Relaxed surfaces of Ni3Se8 (R-3)

Miller indices refer to the conventional cell with roughly a = 8.5 Å, c = 10.1 Å. A slab's termination, or an adsorbate's site, needn't be the most stable one. Unless it was free, the lattice is the bulk crystal's, which may come from another functional.

A (10-11) slab (6 Ni and 16 Se atoms, net moment 0.3 μB), relaxed in r2SCAN with the first 11 atoms held:
22
Lattice="5.9651 0 0 0.1068 5.9873 0 0 0 24.3174" pbc="T T F"
Se 3.785 0.708 5.694
Se 0.649 2.343 5.806
Ni 5.925 0.218 6.602
Se 2.342 5.526 7.038
Se 5.33 3.866 7.051
Se 5.114 0.923 8.716
Se 2.177 2.542 8.757
Ni 2.815 0.24 9.416
Ni 5.851 3.234 9.416
Se 3.56 3.925 10.075
Se 0.622 5.545 10.116
Se 3.475 0.956 11.704
Se 0.498 2.566 11.721
Ni 5.756 0.312 12.402
Se 5.147 4.03 13.03
Se 2.177 5.612 13.05
Se 5.036 1.022 14.805
Se 2.038 2.574 15.13
Ni 2.69 0.235 15.284
Ni 5.739 3.417 15.263
Se 0.592 5.586 16.099
Se 3.592 4.058 16.169

A (10-11) slab with H added as an adsorbate (1 H, 12 Ni and 32 Se atoms, net moment 0.2 μB), relaxed in r2SCAN with the first 22 atoms held:
45
Lattice="-5.8583 5.9873 0 -6.0718 -5.9873 0 0 0 24.3174" pbc="T T F"
Se -8.425 -1.918 5.614
Se -2.46 -1.918 5.614
Se -11.426 -0.395 5.695
Se -5.461 -0.395 5.695
Ni -6.276 -2.571 6.519
Ni -9.218 0.251 6.498
Ni -3.253 0.251 6.498
Ni -6.169 3.416 6.519
Se -4.012 -3.404 6.655
Se -3.906 2.583 6.655
Se -6.986 -4.962 6.989
Se -6.879 1.025 6.989
Se -6.879 -1.977 8.747
Se -9.853 -0.344 8.725
Se -3.888 -0.344 8.725
Se -6.772 4.01 8.747
Ni -6.281 -5.687 9.42
Ni -6.175 0.3 9.42
Se -5.578 -3.41 10.094
Se -8.462 0.944 10.116
Se -2.497 0.944 10.116
Se -5.471 2.578 10.094
Se -11.427 -0.454 11.689
Se -5.446 -0.453 11.673
Se -8.488 -2.066 11.775
Se -2.512 -2.058 11.768
Ni -6.189 -2.775 12.415
Ni -9.15 0.231 12.385
Ni -3.188 0.25 12.398
Ni -6.086 3.229 12.406
Se -6.858 0.899 13.046
Se -3.898 -3.471 13.051
Se -0.897 0.903 13.07
Se -3.816 2.551 13.097
Se -6.749 -2.065 14.726
Se -3.818 -0.472 14.752
Se -9.766 -0.434 14.775
Se -6.634 3.86 14.76
Ni -6.194 -5.802 15.233
Ni -6.075 0.239 15.201
H -4.287 -3.459 15.741
Se -5.377 2.334 16.036
Se -8.201 0.742 16.115
Se -5.686 -3.662 16.207
Se -2.288 0.546 16.197

A (10-11) slab with O2H added as an adsorbate (1 H, 12 Ni, 2 O and 32 Se atoms, net moment 1.2 μB), relaxed in r2SCAN with the first 22 atoms held:
47
Lattice="-5.8583 5.9873 0 -6.0718 -5.9873 0 0 0 24.3174" pbc="T T F"
Se -8.425 -1.918 5.614
Se -2.46 -1.918 5.614
Se -11.426 -0.395 5.695
Se -5.461 -0.395 5.695
Ni -6.276 -2.571 6.519
Ni -9.218 0.251 6.498
Ni -3.253 0.251 6.498
Ni -6.169 3.416 6.519
Se -4.012 -3.404 6.655
Se -3.906 2.583 6.655
Se -6.986 -4.962 6.989
Se -6.879 1.025 6.989
Se -6.879 -1.977 8.747
Se -9.853 -0.344 8.725
Se -3.888 -0.344 8.725
Se -6.772 4.01 8.747
Ni -6.281 -5.687 9.42
Ni -6.175 0.3 9.42
Se -5.578 -3.41 10.094
Se -8.462 0.944 10.116
Se -2.497 0.944 10.116
Se -5.471 2.578 10.094
Se -11.418 -0.458 11.648
Se -2.507 -2.077 11.748
Se -5.444 -0.454 11.696
Se -8.475 -2.059 11.761
Ni -6.181 -2.761 12.391
Ni -9.143 0.237 12.401
Ni -3.169 0.248 12.378
Ni -6.074 3.233 12.401
Se -6.945 -5.073 13.024
Se -3.91 -3.434 13.075
Se -6.815 0.897 13.134
Se -3.803 2.553 13.081
Se -6.765 -2.151 14.717
Se -3.734 -0.461 14.658
Se -9.778 -0.432 14.725
Se -6.62 3.89 14.725
Ni -6.182 -5.755 15.171
Ni -6.057 0.161 15.302
Se -8.293 0.858 15.978
Se -5.541 -3.642 16.06
Se -2.235 0.677 16.07
Se -5.437 2.386 16.052
O -5.387 -0.321 16.988
H -6.394 -1.663 17.812
O -6.339 -0.699 17.942

A (10-11) slab with O2H added as an adsorbate (1 H, 12 Ni, 2 O and 32 Se atoms, net moment 0.1 μB), relaxed in r2SCAN with the first 22 atoms held:
47
Lattice="-5.8583 5.9873 0 -6.0718 -5.9873 0 0 0 24.3174" pbc="T T F"
Se -8.425 -1.918 5.614
Se -2.46 -1.918 5.614
Se -11.426 -0.395 5.695
Se -5.461 -0.395 5.695
Ni -6.276 -2.571 6.519
Ni -9.218 0.251 6.498
Ni -3.253 0.251 6.498
Ni -6.169 3.416 6.519
Se -4.012 -3.404 6.655
Se -3.906 2.583 6.655
Se -6.986 -4.962 6.989
Se -6.879 1.025 6.989
Se -6.879 -1.977 8.747
Se -9.853 -0.344 8.725
Se -3.888 -0.344 8.725
Se -6.772 4.01 8.747
Ni -6.281 -5.687 9.42
Ni -6.175 0.3 9.42
Se -5.578 -3.41 10.094
Se -8.462 0.944 10.116
Se -2.497 0.944 10.116
Se -5.471 2.578 10.094
Se -11.422 -0.456 11.684
Se -5.443 -0.449 11.679
Se -8.497 -2.065 11.76
Se -2.512 -2.058 11.792
Ni -6.202 -2.772 12.409
Ni -9.138 0.226 12.391
Ni -3.185 0.249 12.399
Ni -6.085 3.239 12.416
Se -6.847 0.91 13.05
Se -3.901 -3.49 13.07
Se -0.895 0.905 13.056
Se -3.817 2.556 13.094
Se -6.722 -2.069 14.747
Se -3.764 -0.459 14.757
Se -9.738 -0.448 14.767
Se -6.622 3.88 14.787
Ni -6.156 -5.751 15.228
Ni -6.035 0.234 15.197
Se -5.395 -3.663 16.014
Se -5.357 2.339 16.034
Se -8.165 0.691 16.146
Se -2.246 0.675 16.133
O -6.411 -3.532 17.558
H -7.028 -1.757 17.721
O -6.261 -2.219 18.107
